Relaxed structures from a DFT study of an O vacancy holding one H in amorphous In-Ga oxide (In:Ga = 1:2)

They can include metastable forms and reference structures, such as a clean host or a free molecule. Learned potentials proposed many of the starting structures, and made any amorphous part.

A periodic cell (Ga48HIn24O107, charge -1), relaxed in HSE06:
180
Lattice="13.0655 0 0 0 13.0655 0 0 0 13.0655" pbc="T T T"
O 11.778 0.364 0.023
O 4.322 7.684 0.136
O 7.397 8.998 0.255
O 7.493 4.142 0.502
O 12.218 8.123 0.537
Ga 7.497 2.301 0.607
O 4.065 2.957 0.595
O 1.343 1.066 0.919
O 9.304 2.038 0.923
O 11.746 5.349 1.064
O 2.899 5.689 1.136
H 0.563 11.52 1.051
O 11.013 10.974 1.167
Ga 0.623 5.219 1.271
O 6.66 6.605 1.34
O 1.869 8.452 1.335
O 7.806 12.208 1.416
Ga 12.36 12.277 1.466
In 2.903 12.834 1.598
O 11.756 2.528 1.789
Ga 3.23 3.953 1.802
Ga 3.339 7.388 1.811
Ga 7.604 5.202 2.015
Ga 9.367 11.332 2.032
O 1.409 3.783 2.063
Ga 7.284 8.491 2.078
O 5.635 9.427 2.062
O 6.63 1.789 2.21
Ga 13.05 8.158 2.215
Ga 10.332 1.592 2.423
O 4.984 12.342 2.475
O 8.819 9.706 2.604
In 0.596 2.014 2.691
Ga 10.994 5.77 2.744
O 0.635 6.486 2.66
Ga 6.676 13.027 2.691
O 9.277 5.197 2.78
O 10.093 12.834 2.87
O 11.22 7.605 2.994
O 12.759 0.047 3.057
O 0.296 9.678 3.209
Ga 4.878 10.62 3.186
Ga 1.839 10.891 3.249
O 2.582 1.135 3.31
O 4.206 7.008 3.3
O 4.169 3.713 3.424
Ga 5.874 2.939 3.489
O 8.008 7.526 3.483
O 6.925 4.421 3.572
Ga 9.688 8.405 3.789
O 11.858 4.786 4.032
O 3.325 10.072 4.052
O 10.096 2.088 4.203
O 7.654 12.696 4.197
In 0.589 5.801 4.632
O 12.801 2.132 4.693
In 8.351 5.673 4.719
O 5.671 10.891 4.809
Ga 0.025 0.228 4.878
In 9.622 0.207 4.931
O 5.541 1.708 4.855
O 1.687 4.117 4.906
O 10.436 9.786 4.864
In 12.388 10.263 4.952
O 1.01 11.511 4.965
In 3.45 0.881 5.102
Ga 11.221 3.377 5.06
Ga 3.469 4.08 5.135
Ga 3.956 7.042 5.055
O 9.756 7.117 5.322
O 2.135 7.133 5.351
Ga 7.2 11.488 5.584
O 9.582 4.277 5.79
O 11.651 12.495 5.813
O 4.463 5.395 5.95
O 4.917 8.252 6.036
O 1.418 0.707 6.07
O 7.605 9.617 6.064
In 4.189 10.208 6.073
O 7.071 6.363 6.236
O 3.309 2.64 6.333
O 12.644 6.47 6.314
O 8.993 11.87 6.307
Ga 6.502 1.638 6.44
O 8.396 1.542 6.534
In 0.971 2.773 6.504
O 3.762 12.386 6.51
Ga 6.671 8.122 6.576
Ga 10.828 6.773 6.718
O 12.949 9.336 6.712
O 12.044 3.495 6.802
In 9.496 9.851 6.75
O 6.851 3.581 6.85
O 6.585 12.671 6.933
Ga 8.701 3.338 7.05
In 1.757 11.877 7.044
In 1.427 7.936 7.088
Ga 5.955 5.18 7.16
O 2.495 9.848 7.298
O 1.472 4.666 7.617
Ga 11.637 12.388 7.732
O 10.45 8.281 7.753
O 5.383 1.474 7.899
Ga 12.839 5.33 7.979
Ga 5.013 12.594 8.021
Ga 3.867 2.434 8.143
O 5.012 10.615 8.099
In 8.503 13.031 8.071
O 10.99 5.65 8.167
Ga 11.938 9.255 8.225
O 10.808 10.772 8.184
O 10.564 0.669 8.278
O 3.087 7.313 8.404
O 6.858 8.269 8.398
O 0.239 12.013 8.368
O 0.389 1.964 8.531
O 4.173 4.204 8.602
O 2.971 0.965 8.748
In 11.517 2.58 8.681
O 9.521 3.263 8.713
Ga 2.744 5.488 8.678
O 0.358 7.043 8.712
O 6.371 5.651 8.913
O 8.204 11.214 9.029
In 3.489 9.294 9.189
In 6.564 10.061 9.533
O 7.689 1.15 9.604
Ga 7.514 7.066 9.637
O 12.43 4.335 9.724
Ga 1.549 1.342 9.78
O 12.775 9.348 9.809
O 5.301 12.629 9.9
Ga 10.825 5.569 10.034
O 9.069 6.186 10.061
O 2.478 10.912 10.084
Ga 8.763 2.498 10.224
In 5.587 4.317 10.306
O 2.072 5.258 10.348
In 9.693 10.604 10.343
Ga 0.295 7.688 10.432
In 0.38 11.284 10.42
O 8.181 8.93 10.496
Ga 6.147 1.057 10.603
O 4.95 9.425 10.679
O 11.368 11.859 10.655
O 4.895 2.376 10.782
O 7.522 3.634 10.913
O 0.88 0.168 11.018
O 2.095 2.598 11.102
Ga 0.746 4.069 11.095
O 11.863 6.806 11.08
O 10.193 1.797 11.165
In 3.961 11.749 11.337
O 1.84 7.996 11.429
O 6.984 6.751 11.508
Ga 10.553 0.053 11.711
O 10.407 4.593 11.713
O 4.681 5.337 11.848
In 8.449 5.249 11.927
O 10.28 9.372 11.927
O 9.023 12.092 11.854
O 12.77 2.77 11.998
In 2.768 6.177 12.092
Ga 3.593 2.099 12.16
Ga 8.675 8.371 12.192
O 6.008 11.376 12.168
O 0.311 10.238 12.298
O 6.934 1.066 12.375
Ga 0.377 1.145 12.488
O 0.852 5.31 12.533
O 3.626 0.301 12.608
Ga 7.427 12.337 12.692
Ga 5.723 6.495 12.834
Ga 11.289 6.641 12.838
Ga 1.885 9.359 12.774
O 3.358 10.442 12.912
In 10.969 3.03 12.952
O 9.458 6.878 12.976
In 5.342 9.572 12.956
Ga 11.7 9.789 12.962

A periodic cell (Ga48HIn24O107, charge +1), relaxed in r2SCAN:
180
Lattice="13.0655 0 0 0 13.0655 0 0 0 13.0655" pbc="T T T"
O 4.336 7.625 0.053
O 7.442 8.998 0.261
Ga 7.437 2.355 0.518
O 7.328 4.195 0.5
O 12.236 8.06 0.53
O 3.867 2.64 0.737
O 9.259 2.163 0.859
O 1.321 0.895 0.982
O 11.719 5.248 1.071
O 2.94 5.702 1.177
Ga 0.599 5.204 1.276
O 6.614 6.617 1.313
O 11.011 10.871 1.282
In 3.349 0.437 1.409
O 7.832 12.214 1.36
O 2.148 8.677 1.489
Ga 11.761 12.532 1.599
O 11.765 2.318 1.753
Ga 3.233 3.976 1.818
Ga 3.506 7.413 1.824
O 1.406 3.764 2.042
Ga 7.535 5.224 2.045
O 5.58 9.39 1.983
Ga 7.226 8.434 2.061
Ga 9.274 11.281 2.096
O 6.631 1.808 2.168
Ga 12.701 8.019 2.329
O 5.011 12.405 2.324
Ga 10.152 1.8 2.424
O 0.599 6.479 2.637
In 0.645 1.988 2.702
Ga 10.903 5.62 2.733
O 8.714 9.69 2.708
Ga 1.9 10.301 2.706
H 0.777 12.216 2.718
O 10.236 12.911 2.687
Ga 6.723 13.053 2.657
O 9.222 4.987 2.77
O 11.022 7.467 2.971
O 13.003 12.706 2.963
Ga 4.866 10.663 3.06
O 2.618 1.085 3.302
O 4.356 6.936 3.297
O 0.236 9.436 3.281
O 4.142 3.659 3.429
O 7.987 7.406 3.412
Ga 5.872 2.923 3.497
O 6.841 4.447 3.599
Ga 9.589 8.375 3.867
O 3.334 10.059 3.915
O 11.868 4.679 3.985
O 7.83 12.602 4.059
O 9.935 2.144 4.194
O 12.677 1.913 4.511
In 0.592 5.742 4.615
In 8.31 5.608 4.737
O 5.673 10.999 4.679
O 5.59 1.618 4.798
O 1.648 4.003 4.901
O 10.461 9.731 4.886
Ga 0.058 0.166 5.021
In 9.677 0.245 5.01
Ga 4.002 7.021 5.035
In 12.437 10.187 5.013
In 3.464 0.883 5.14
Ga 11.2 3.321 5.057
Ga 3.448 4.069 5.146
O 0.904 11.538 5.189
O 2.161 7.073 5.284
O 9.687 7.093 5.351
Ga 7.254 11.44 5.493
O 9.62 4.295 5.816
O 7.633 9.573 5.932
O 11.569 12.611 5.883
O 4.438 5.383 5.953
O 4.915 8.276 6.016
In 4.193 10.237 5.952
O 1.469 0.783 6.112
O 7.019 6.359 6.194
O 12.633 6.424 6.294
O 9.006 11.821 6.29
Ga 6.534 1.617 6.404
O 3.392 2.657 6.372
O 8.443 1.526 6.523
O 3.776 12.368 6.506
In 1.026 2.784 6.62
Ga 6.674 8.126 6.554
O 12.036 3.302 6.732
Ga 10.803 6.716 6.708
O 6.866 3.564 6.776
O 12.973 9.279 6.788
In 9.491 9.805 6.801
O 6.618 12.652 6.837
In 1.481 7.922 7.027
Ga 8.713 3.336 7.051
Ga 5.942 5.155 7.131
In 1.783 11.862 7.127
O 2.545 9.826 7.23
O 1.477 4.714 7.626
O 10.444 8.204 7.794
Ga 11.633 12.357 7.815
O 5.448 1.449 7.888
Ga 12.881 5.423 8.041
O 5.081 10.591 8.039
Ga 5.069 12.556 7.959
O 11.014 5.577 8.147
In 8.5 12.986 8.055
Ga 3.961 2.445 8.199
O 10.87 10.69 8.202
Ga 11.984 9.103 8.305
O 10.54 0.633 8.367
O 3.099 7.298 8.363
O 6.963 8.302 8.36
O 0.261 12.09 8.434
O 0.414 2.008 8.595
O 4.231 4.244 8.612
In 11.514 2.559 8.688
O 9.524 3.283 8.713
Ga 2.8 5.486 8.685
O 0.278 7.181 8.704
O 3.023 0.982 8.767
O 6.469 5.649 8.839
O 8.273 11.119 8.959
In 3.556 9.29 9.086
O 7.732 1.11 9.607
Ga 7.571 7.083 9.617
In 6.6 10.067 9.558
O 12.447 4.348 9.743
Ga 1.595 1.352 9.793
O 5.357 12.608 9.832
Ga 10.839 5.569 10.02
O 12.718 9.37 9.958
O 2.498 10.907 9.993
O 9.091 6.164 10.086
Ga 8.787 2.477 10.204
In 5.712 4.439 10.327
O 2 5.411 10.326
In 9.791 10.563 10.28
Ga 0.323 7.699 10.491
O 8.204 8.847 10.54
In 0.424 11.29 10.457
Ga 6.16 1.05 10.558
O 4.97 9.338 10.626
O 11.426 11.895 10.575
O 4.984 2.456 10.675
O 2.168 2.723 11.008
O 7.59 3.581 10.993
O 0.999 0.169 11.059
O 10.276 1.851 11.128
Ga 0.764 4.094 11.086
O 11.868 6.815 11.065
In 3.992 11.751 11.24
O 6.819 6.499 11.385
Ga 10.567 0.076 11.578
O 1.8 8.055 11.56
O 10.48 4.678 11.779
O 9.062 12.102 11.77
Ga 3.676 2.25 11.998
O 12.866 2.739 12.045
O 4.582 5.093 11.972
In 8.465 5.256 11.961
O 10.35 9.432 11.952
O 6.114 11.308 12.007
In 2.764 6.213 12.113
Ga 8.785 8.44 12.247
O 3.767 0.425 12.38
O 6.904 1.047 12.354
Ga 0.409 1.079 12.524
O 0.847 5.32 12.546
O 0.376 10.444 12.533
Ga 7.467 12.322 12.618
Ga 5.678 6.343 12.828
Ga 11.279 6.534 12.801
Ga 1.951 9.455 12.838
In 5.39 9.517 12.842
O 3.459 10.497 12.847
In 11.031 3.044 12.929
O 11.79 0.267 13.01
O 9.455 6.888 13.007
Ga 11.778 9.777 13.01

A periodic cell (Ga48HIn24O107, charge +1), relaxed in HSE06:
180
Lattice="13.0655 0 0 0 13.0655 0 0 0 13.0655" pbc="T T T"
O 4.367 7.682 0.071
O 7.456 9.018 0.255
Ga 7.416 2.349 0.538
O 7.382 4.187 0.47
O 12.251 8.089 0.533
O 4.082 2.973 0.6
O 9.245 2.171 0.876
O 1.22 0.837 0.988
O 11.754 5.301 1.079
O 2.909 5.765 1.16
O 11.005 10.907 1.249
Ga 0.636 5.236 1.278
O 6.645 6.615 1.306
O 7.824 12.211 1.371
O 2.183 8.725 1.48
In 2.961 12.736 1.503
Ga 11.728 12.58 1.572
O 11.76 2.308 1.733
Ga 3.268 4.019 1.781
Ga 3.538 7.434 1.809
O 1.442 3.774 2.014
Ga 7.549 5.198 2.016
Ga 7.265 8.42 2.048
O 5.614 9.351 2.014
Ga 9.278 11.281 2.067
O 6.639 1.785 2.182
Ga 12.739 8.048 2.317
Ga 10.153 1.805 2.421
O 5.012 12.303 2.409
In 0.681 2.004 2.667
Ga 10.928 5.652 2.729
O 0.62 6.507 2.656
O 8.748 9.693 2.701
Ga 2.005 10.274 2.688
O 10.206 12.921 2.672
Ga 6.689 13.03 2.661
O 9.237 5.046 2.763
H 0.696 12.235 2.77
O 11.073 7.5 2.984
O 12.905 12.644 2.994
Ga 4.948 10.589 3.145
O 0.292 9.523 3.199
O 2.541 0.932 3.281
O 4.317 6.932 3.309
O 4.129 3.654 3.424
O 8.009 7.435 3.434
Ga 5.853 2.913 3.472
O 6.865 4.419 3.566
Ga 9.62 8.382 3.861
O 3.36 10.031 3.944
O 11.876 4.707 3.987
O 7.794 12.598 4.082
O 9.96 2.135 4.191
O 12.711 1.938 4.458
In 0.602 5.763 4.628
In 8.325 5.625 4.714
O 5.566 1.631 4.802
O 5.694 10.91 4.774
O 1.657 4.04 4.915
O 10.526 9.737 4.865
Ga 0.042 0.201 5.01
In 9.648 0.25 4.996
Ga 11.205 3.333 5.031
In 12.497 10.177 4.977
In 3.44 0.873 5.089
Ga 3.458 4.072 5.137
Ga 4.003 7.022 5.051
O 0.896 11.568 5.188
O 2.168 7.092 5.324
O 9.719 7.091 5.343
Ga 7.264 11.44 5.531
O 9.605 4.285 5.787
O 11.555 12.679 5.88
O 4.452 5.378 5.959
O 4.931 8.269 6.023
O 7.674 9.566 5.98
In 4.186 10.222 6.014
O 1.449 0.8 6.112
O 7.045 6.348 6.199
O 3.374 2.638 6.33
O 12.65 6.418 6.304
O 9.015 11.829 6.291
Ga 6.516 1.614 6.402
O 8.426 1.52 6.509
Ga 6.694 8.116 6.549
O 3.769 12.376 6.495
In 1.021 2.799 6.606
O 12.031 3.27 6.7
Ga 10.831 6.726 6.709
O 6.863 3.555 6.798
O 12.992 9.26 6.754
In 9.55 9.815 6.753
O 6.62 12.654 6.86
Ga 8.71 3.326 7.025
Ga 5.964 5.155 7.137
In 1.508 7.934 7.067
In 1.781 11.909 7.112
O 2.539 9.854 7.282
O 1.481 4.709 7.632
O 10.485 8.228 7.765
Ga 11.63 12.379 7.791
O 5.42 1.443 7.877
Ga 5.065 12.56 7.969
Ga 3.916 2.413 8.148
Ga 12.899 5.433 8.06
O 11.037 5.585 8.148
O 5.07 10.599 8.059
In 8.506 12.998 8.057
O 10.87 10.712 8.173
Ga 11.997 9.159 8.275
O 10.542 0.638 8.383
O 3.107 7.31 8.409
O 6.937 8.256 8.365
O 0.252 12.061 8.411
O 0.41 2.027 8.593
O 4.193 4.191 8.61
O 2.978 0.97 8.748
In 11.515 2.572 8.654
O 9.529 3.269 8.684
Ga 2.8 5.483 8.695
O 0.327 7.162 8.717
O 6.413 5.626 8.878
O 8.251 11.168 8.989
In 3.556 9.313 9.142
In 6.619 10.03 9.511
O 7.707 1.137 9.578
Ga 7.56 7.041 9.608
O 12.452 4.346 9.744
Ga 1.581 1.367 9.803
O 12.748 9.371 9.921
O 5.317 12.629 9.853
Ga 10.852 5.558 10.025
O 9.099 6.141 10.047
O 2.495 10.883 10.09
Ga 8.765 2.497 10.179
In 5.633 4.33 10.296
O 2.033 5.343 10.338
In 9.756 10.558 10.296
In 0.408 11.294 10.448
Ga 0.313 7.705 10.487
O 8.25 8.9 10.493
Ga 6.16 1.053 10.559
O 5.005 9.381 10.64
O 11.399 11.866 10.579
O 4.925 2.385 10.75
O 7.556 3.62 10.928
O 0.94 0.169 11.033
O 10.215 1.841 11.133
O 2.139 2.649 11.093
Ga 0.768 4.072 11.105
O 11.877 6.807 11.072
In 3.993 11.791 11.287
O 6.985 6.704 11.454
Ga 10.533 0.068 11.553
O 1.801 8.028 11.558
O 10.466 4.654 11.771
O 4.664 5.301 11.834
O 9.038 12.094 11.776
In 8.47 5.251 11.93
O 12.826 2.741 12.039
O 10.34 9.412 11.951
Ga 3.64 2.145 12.137
In 2.78 6.192 12.099
O 6.05 11.377 12.101
Ga 8.748 8.401 12.202
O 6.928 1.064 12.342
Ga 0.379 1.087 12.502
O 0.866 5.311 12.543
O 0.376 10.43 12.524
O 3.626 0.339 12.579
Ga 7.459 12.343 12.636
Ga 5.741 6.46 12.779
Ga 11.289 6.563 12.811
Ga 1.955 9.443 12.793
In 10.994 3.012 12.909
In 5.407 9.564 12.876
O 3.447 10.506 12.87
O 11.745 0.283 12.978
O 9.472 6.884 12.983
Ga 11.759 9.791 12.997

A periodic cell (Ga48HIn24O107, charge +1), relaxed in r2SCAN:
180
Lattice="13.0655 0 0 0 13.0655 0 0 0 13.0655" pbc="T T T"
O 11.773 0.269 0.021
O 4.29 7.691 0.099
O 7.429 9.032 0.274
Ga 7.374 2.358 0.534
O 7.343 4.2 0.492
O 12.271 8.121 0.505
O 4.096 2.897 0.551
O 1.4 0.919 0.939
O 9.208 2.147 0.855
O 11.723 5.289 1.036
O 2.894 5.671 1.134
In 2.937 12.445 1.14
Ga 0.624 5.189 1.254
O 6.622 6.633 1.326
O 11.009 10.915 1.305
O 1.895 8.477 1.394
O 7.799 12.213 1.377
Ga 3.243 3.919 1.739
Ga 11.793 12.546 1.711
O 11.694 2.399 1.766
Ga 3.356 7.375 1.819
O 1.409 3.705 1.98
Ga 7.558 5.228 2.029
O 5.595 9.368 2.043
Ga 7.253 8.436 2.072
Ga 9.259 11.285 2.069
O 6.615 1.781 2.186
Ga 13.016 8.114 2.23
O 4.946 12.301 2.343
Ga 10.098 1.809 2.418
In 0.543 1.98 2.64
O 0.625 6.443 2.644
Ga 6.633 13.014 2.645
Ga 10.951 5.72 2.719
O 8.738 9.685 2.685
O 10.173 12.914 2.715
O 9.259 5.057 2.753
O 11.185 7.559 2.951
O 13.005 12.886 3.001
Ga 4.873 10.608 3.136
O 0.24 9.649 3.211
Ga 1.765 10.818 3.225
H 2.262 0.15 3.28
O 4.26 6.945 3.275
O 4.1 3.603 3.41
O 8.024 7.423 3.425
O 2.537 1.066 3.465
Ga 5.844 2.92 3.469
O 6.858 4.426 3.576
Ga 9.672 8.363 3.811
O 11.851 4.72 3.986
O 3.307 10.077 3.985
O 7.746 12.619 4.076
O 9.97 2.128 4.207
O 12.731 2.02 4.599
In 0.57 5.747 4.623
In 8.327 5.619 4.72
O 5.664 10.95 4.747
O 5.555 1.656 4.835
Ga 0.054 0.174 4.892
O 1.649 4.024 4.872
O 10.418 9.741 4.883
In 9.653 0.217 4.951
Ga 3.971 7.004 5.026
In 12.367 10.245 4.998
O 1.041 11.471 4.979
Ga 11.2 3.356 5.061
Ga 3.436 4.066 5.133
In 3.527 0.904 5.279
O 2.138 7.087 5.29
O 9.742 7.074 5.306
Ga 7.243 11.448 5.513
O 9.6 4.286 5.812
O 11.653 12.451 5.79
O 4.455 5.364 5.933
O 4.92 8.232 6.001
O 7.604 9.585 6.008
In 4.2 10.187 6.015
O 1.429 0.687 6.095
O 7.061 6.342 6.237
O 12.636 6.46 6.305
O 9.017 11.84 6.27
Ga 6.534 1.631 6.426
O 3.31 2.669 6.405
O 8.431 1.531 6.514
In 0.973 2.75 6.537
O 3.775 12.328 6.532
Ga 6.668 8.104 6.572
Ga 10.802 6.726 6.711
O 12.029 3.401 6.761
O 6.859 3.557 6.835
O 12.961 9.35 6.768
In 9.478 9.817 6.803
O 6.619 12.65 6.859
In 1.424 7.909 7.026
Ga 8.714 3.333 7.064
In 1.767 11.829 7.093
Ga 5.943 5.153 7.154
O 2.515 9.804 7.242
O 1.457 4.706 7.594
O 10.438 8.22 7.778
Ga 11.646 12.34 7.754
O 5.381 1.427 7.855
Ga 12.853 5.38 8.025
Ga 5.077 12.534 7.969
O 5.043 10.562 8.063
In 8.519 13.006 8.05
O 10.573 0.644 8.246
Ga 3.899 2.403 8.246
O 10.995 5.593 8.156
O 10.849 10.71 8.197
Ga 11.964 9.135 8.289
O 3.075 7.283 8.358
O 6.859 8.272 8.397
O 0.252 12.038 8.406
O 0.409 1.972 8.543
O 4.186 4.201 8.61
In 11.52 2.557 8.688
O 9.53 3.275 8.725
Ga 2.764 5.464 8.669
O 0.256 7.165 8.699
O 2.989 0.906 8.775
O 6.391 5.639 8.895
O 8.259 11.142 8.939
In 3.5 9.243 9.121
In 6.587 10.07 9.537
O 7.726 1.149 9.58
Ga 7.516 7.063 9.629
O 12.441 4.325 9.737
Ga 1.553 1.318 9.784
O 5.429 12.562 9.827
Ga 10.802 5.545 10.026
O 12.675 9.362 9.955
O 2.451 10.87 10.007
O 9.058 6.182 10.062
Ga 8.781 2.504 10.233
In 5.614 4.331 10.311
O 2.002 5.354 10.317
In 9.75 10.565 10.302
Ga 0.275 7.686 10.476
O 8.204 8.928 10.514
In 0.38 11.28 10.458
Ga 6.168 1.045 10.55
O 11.383 11.883 10.613
O 4.89 2.354 10.662
O 4.908 9.484 10.68
O 0.888 0.165 11.042
O 2.129 2.648 11.029
O 7.523 3.596 10.964
O 10.249 1.806 11.139
Ga 0.756 4.065 11.092
O 11.84 6.784 11.076
In 4.022 11.668 11.163
O 6.934 6.735 11.484
O 1.8 8.067 11.479
Ga 10.547 0.053 11.657
O 10.372 4.572 11.675
O 9.019 12.094 11.796
O 4.633 5.295 11.852
In 8.427 5.267 11.946
O 10.307 9.423 11.983
Ga 3.609 2.102 12.079
O 12.833 2.749 12.079
In 2.746 6.214 12.084
O 6.016 11.359 12.145
Ga 8.714 8.407 12.22
O 6.887 1.059 12.342
O 3.646 0.267 12.386
Ga 0.38 1.085 12.537
O 0.832 5.329 12.518
O 0.348 10.474 12.548
Ga 7.432 12.339 12.647
Ga 5.687 6.46 12.821
Ga 11.296 6.64 12.84
Ga 1.858 9.393 12.844
In 10.982 3.059 12.923
In 5.368 9.557 12.944
O 3.331 10.549 12.941
O 9.461 6.886 12.995
Ga 11.729 9.824 13.023

A periodic cell (Ga48HIn24O107, charge +1), relaxed in HSE06:
180
Lattice="13.0655 0 0 0 13.0655 0 0 0 13.0655" pbc="T T T"
O 11.771 0.261 0.012
O 4.309 7.708 0.11
O 7.418 9.006 0.266
Ga 7.382 2.347 0.548
O 4.069 2.904 0.545
O 7.37 4.186 0.484
O 12.264 8.131 0.512
O 1.388 0.906 0.928
O 9.209 2.141 0.874
O 11.725 5.313 1.041
O 2.92 5.673 1.134
In 2.922 12.425 1.135
Ga 0.604 5.178 1.267
O 6.632 6.621 1.327
O 11.014 10.921 1.286
O 1.895 8.471 1.387
O 7.805 12.218 1.384
O 11.696 2.392 1.743
Ga 3.238 3.923 1.745
Ga 11.796 12.544 1.702
Ga 3.359 7.375 1.812
O 1.409 3.709 1.999
Ga 7.561 5.21 2.019
Ga 9.269 11.283 2.048
Ga 7.259 8.436 2.072
O 5.62 9.392 2.053
O 6.608 1.778 2.193
Ga 13.032 8.113 2.224
Ga 10.117 1.789 2.416
O 4.955 12.3 2.367
In 0.544 1.97 2.615
Ga 10.956 5.731 2.722
O 0.629 6.441 2.65
O 8.762 9.682 2.661
O 10.178 12.903 2.711
Ga 6.638 13.011 2.652
O 9.256 5.096 2.754
O 11.196 7.564 2.949
O 13.003 12.883 2.991
O 0.259 9.642 3.215
Ga 4.884 10.613 3.156
Ga 1.772 10.823 3.229
H 2.287 0.16 3.273
O 4.242 6.991 3.289
O 4.106 3.622 3.413
O 8.027 7.449 3.441
O 2.535 1.072 3.485
Ga 5.843 2.921 3.475
O 6.876 4.413 3.568
Ga 9.685 8.363 3.798
O 11.852 4.732 3.987
O 3.313 10.109 4.003
O 7.739 12.621 4.091
O 9.991 2.104 4.202
O 12.746 2.027 4.564
In 0.573 5.757 4.63
In 8.338 5.635 4.71
O 5.544 1.669 4.848
O 5.671 10.931 4.772
Ga 0.045 0.188 4.877
O 1.652 4.051 4.901
O 10.44 9.743 4.867
In 9.64 0.213 4.952
Ga 11.2 3.355 5.041
Ga 3.97 7.013 5.039
In 12.385 10.231 4.989
O 1.027 11.477 4.972
Ga 3.439 4.072 5.135
In 3.519 0.908 5.29
O 2.142 7.086 5.319
O 9.764 7.069 5.301
Ga 7.239 11.456 5.534
O 9.587 4.271 5.788
O 11.646 12.469 5.78
O 4.464 5.367 5.932
O 4.923 8.24 6.01
O 7.614 9.594 6.041
In 4.202 10.192 6.029
O 1.415 0.692 6.089
O 7.068 6.349 6.224
O 12.648 6.454 6.31
O 9.014 11.844 6.277
Ga 6.528 1.634 6.433
O 3.303 2.671 6.397
O 8.421 1.525 6.514
In 0.968 2.755 6.53
O 3.763 12.338 6.541
Ga 6.673 8.107 6.57
O 12.021 3.37 6.733
Ga 10.822 6.73 6.709
O 6.863 3.557 6.84
O 12.967 9.341 6.757
In 9.504 9.818 6.764
O 6.617 12.656 6.876
Ga 8.715 3.325 7.049
In 1.436 7.918 7.044
Ga 5.962 5.158 7.142
In 1.753 11.832 7.064
O 2.518 9.818 7.25
O 1.454 4.696 7.616
Ga 11.64 12.344 7.736
O 5.365 1.432 7.848
O 10.458 8.235 7.751
Ga 12.867 5.394 8.044
Ga 5.072 12.543 7.979
O 5.042 10.57 8.068
In 8.518 13.008 8.058
Ga 3.888 2.415 8.231
O 11.01 5.598 8.157
O 10.833 10.719 8.179
O 10.571 0.641 8.251
Ga 11.961 9.171 8.275
O 3.068 7.297 8.387
O 6.859 8.25 8.397
O 0.244 12.009 8.382
O 0.396 1.972 8.53
In 11.518 2.564 8.649
O 4.168 4.2 8.628
O 9.533 3.257 8.709
Ga 2.755 5.47 8.686
O 0.286 7.152 8.706
O 2.976 0.937 8.775
O 6.381 5.628 8.891
O 8.237 11.179 8.989
In 3.504 9.261 9.127
In 6.594 10.043 9.511
O 7.712 1.157 9.573
Ga 7.516 7.038 9.623
O 12.437 4.317 9.737
Ga 1.537 1.328 9.778
O 5.396 12.587 9.838
O 12.69 9.357 9.932
Ga 10.808 5.534 10.031
O 2.45 10.849 10.043
O 9.064 6.173 10.052
Ga 8.773 2.506 10.221
In 5.601 4.331 10.312
O 2.006 5.333 10.335
In 9.724 10.569 10.32
In 0.377 11.277 10.447
Ga 0.274 7.685 10.473
O 8.207 8.931 10.505
Ga 6.163 1.054 10.554
O 11.37 11.859 10.617
O 4.892 2.363 10.694
O 4.923 9.508 10.669
O 7.518 3.612 10.934
O 0.86 0.164 11.018
O 2.106 2.626 11.051
Ga 0.746 4.055 11.101
O 11.853 6.767 11.084
O 10.208 1.784 11.158
In 4.028 11.66 11.174
O 6.954 6.734 11.483
O 1.788 8.036 11.498
Ga 10.541 0.036 11.657
O 10.36 4.545 11.668
O 4.646 5.333 11.837
O 9.018 12.081 11.825
In 8.431 5.257 11.931
O 10.3 9.414 11.979
Ga 3.598 2.087 12.085
O 12.812 2.736 12.071
In 2.744 6.193 12.094
Ga 8.704 8.394 12.206
O 5.995 11.376 12.187
O 6.898 1.063 12.342
O 3.622 0.252 12.395
Ga 0.375 1.079 12.522
O 0.85 5.296 12.539
O 0.345 10.455 12.525
Ga 7.426 12.344 12.656
Ga 5.699 6.486 12.816
Ga 11.296 6.656 12.845
Ga 1.857 9.382 12.835
In 10.96 3.023 12.9
O 3.326 10.538 12.942
O 9.464 6.877 12.967
In 5.369 9.572 12.965
Ga 11.725 9.824 13.009
